Relaxed surfaces of PtHf7Ra4Ba4O24 (P-43m)

Miller indices refer to the conventional cell with roughly a = 8.3 Å. A slab's termination, or an adsorbate's site, needn't be the most stable one. Unless it was free, the lattice is the bulk crystal's, which may come from another functional.

A (100) slab (8 Ba, 14 Hf, 48 O, 2 Pt and 8 Ra atoms), relaxed in r2SCAN+rVV10 with the first 40 atoms held:
80
Lattice="8.3318 0 0 0 8.3318 0 0 0 30.4968" pbc="T T F"
Pt 0 0 12.126
O 2.056 0 12.126
Hf 4.166 0 12.126
O 6.275 0 12.126
O 0 2.056 12.126
O 4.166 2.078 12.126
Hf 0 4.166 12.126
O 2.078 4.166 12.126
Hf 4.166 4.166 12.126
O 6.254 4.166 12.126
O 0 6.275 12.126
O 4.166 6.254 12.126
O 0 0 14.182
O 4.166 0 14.204
Ra 2.068 2.068 14.194
Ba 6.268 2.064 14.19
O 0 4.166 14.204
O 4.166 4.166 14.205
Ba 2.064 6.268 14.19
Ra 6.264 6.264 14.194
Hf 0 0 16.292
O 2.078 0 16.292
Hf 4.166 0 16.292
O 6.254 0 16.292
O 0 2.078 16.292
O 4.166 2.079 16.292
Hf 0 4.166 16.292
O 2.079 4.166 16.292
Hf 4.166 4.166 16.292
O 6.253 4.166 16.292
O 0 6.254 16.292
O 4.166 6.253 16.292
O 0 0 18.401
O 4.166 0 18.38
Ba 2.064 2.064 18.394
Ra 6.264 2.068 18.39
O 0 4.166 18.38
O 4.166 4.166 18.379
Ra 2.068 6.264 18.39
Ba 6.268 6.268 18.394
O 2.078 0.011 8.019
O 0.011 2.078 8.019
O 4.156 2.08 7.99
O 2.08 4.156 7.99
Hf 4.166 4.166 8.05
O 6.251 4.176 7.99
O 4.176 6.251 7.99
O 8.32 6.254 8.019
O 6.254 8.32 8.019
Hf 0 0 8.112
Hf 4.166 0 8.052
Hf 0 4.166 8.052
O 4.166 0 10.026
Ba 2.074 2.074 9.953
Ra 6.259 2.073 9.996
O 0 4.166 10.026
O 4.166 4.166 10.022
Ra 2.073 6.259 9.996
Ba 6.258 6.258 9.953
O 0 0 10.09
Pt 0 0 20.487
O 2.049 0.009 20.506
Hf 4.166 0 20.51
O 0.009 2.049 20.506
O 4.166 2.076 20.49
Hf 0 4.166 20.51
O 2.076 4.166 20.49
Hf 4.166 4.166 20.519
O 6.256 4.166 20.49
O 4.166 6.256 20.49
O 8.323 6.283 20.506
O 6.283 8.323 20.506
Ba 6.285 2.047 22.373
Ba 2.047 6.285 22.373
O 0 0 22.515
O 4.166 0 22.539
Ra 2.066 2.066 22.519
O 0 4.166 22.539
O 4.166 4.166 22.543
Ra 6.266 6.266 22.519

A (100) slab (8 Ba, 14 Hf, 48 O, 2 Pt and 8 Ra atoms), relaxed in r2SCAN+rVV10 with the first 40 atoms held:
80
Lattice="8.3318 0 0 0 8.3318 0 0 0 30.5271" pbc="T T F"
Hf 0 0 12.126
O 2.078 0 12.126
Hf 4.166 0 12.126
O 6.254 0 12.126
O 0 2.078 12.126
O 4.166 2.079 12.126
Hf 0 4.166 12.126
O 2.079 4.166 12.126
Hf 4.166 4.166 12.126
O 6.253 4.166 12.126
O 0 6.254 12.126
O 4.166 6.253 12.126
O 0 0 14.235
O 4.166 0 14.214
Ba 2.064 2.064 14.228
Ra 6.264 2.068 14.224
O 0 4.166 14.214
O 4.166 4.166 14.213
Ra 2.068 6.264 14.224
Ba 6.268 6.268 14.228
Pt 0 0 16.292
O 2.056 0 16.292
Hf 4.166 0 16.292
O 6.275 0 16.292
O 0 2.056 16.292
O 4.166 2.078 16.292
Hf 0 4.166 16.292
O 2.078 4.166 16.292
Hf 4.166 4.166 16.292
O 6.254 4.166 16.292
O 0 6.275 16.292
O 4.166 6.254 16.292
O 0 0 18.348
O 4.166 0 18.369
Ra 2.068 2.068 18.359
Ba 6.268 2.064 18.356
O 0 4.166 18.369
O 4.166 4.166 18.371
Ba 2.064 6.268 18.356
Ra 6.264 6.264 18.359
Hf 4.166 0 8.049
O 4.175 2.076 7.957
Hf 0 4.166 8.049
O 2.076 4.175 7.957
Hf 4.166 4.166 8.029
O 6.256 4.157 7.957
O 4.157 6.256 7.957
Pt 0 0 8.103
O 6.271 0.021 8.065
O 8.311 2.06 8.065
O 0.021 6.271 8.065
O 2.06 8.311 8.065
Ba 6.262 2.07 9.908
Ba 2.07 6.262 9.908
O 0 0 10.029
O 4.166 0 10.017
Ra 2.073 2.073 9.954
O 0 4.166 10.017
O 4.166 4.166 9.999
Ra 6.258 6.258 9.954
Hf 0 0 20.506
Hf 4.166 0 20.511
O 6.25 0.004 20.489
O 4.165 2.082 20.497
O 8.328 2.082 20.489
Hf 0 4.166 20.511
O 2.082 4.165 20.497
Hf 4.166 4.166 20.499
O 6.25 4.167 20.497
O 0.004 6.25 20.489
O 4.167 6.25 20.497
O 2.082 8.328 20.489
Ba 2.088 2.088 22.396
Ba 6.244 6.244 22.396
O 0 0 22.524
Ra 6.241 2.091 22.542
O 4.166 4.166 22.546
Ra 2.091 6.241 22.542
O 4.166 0 22.55
O 0 4.166 22.55
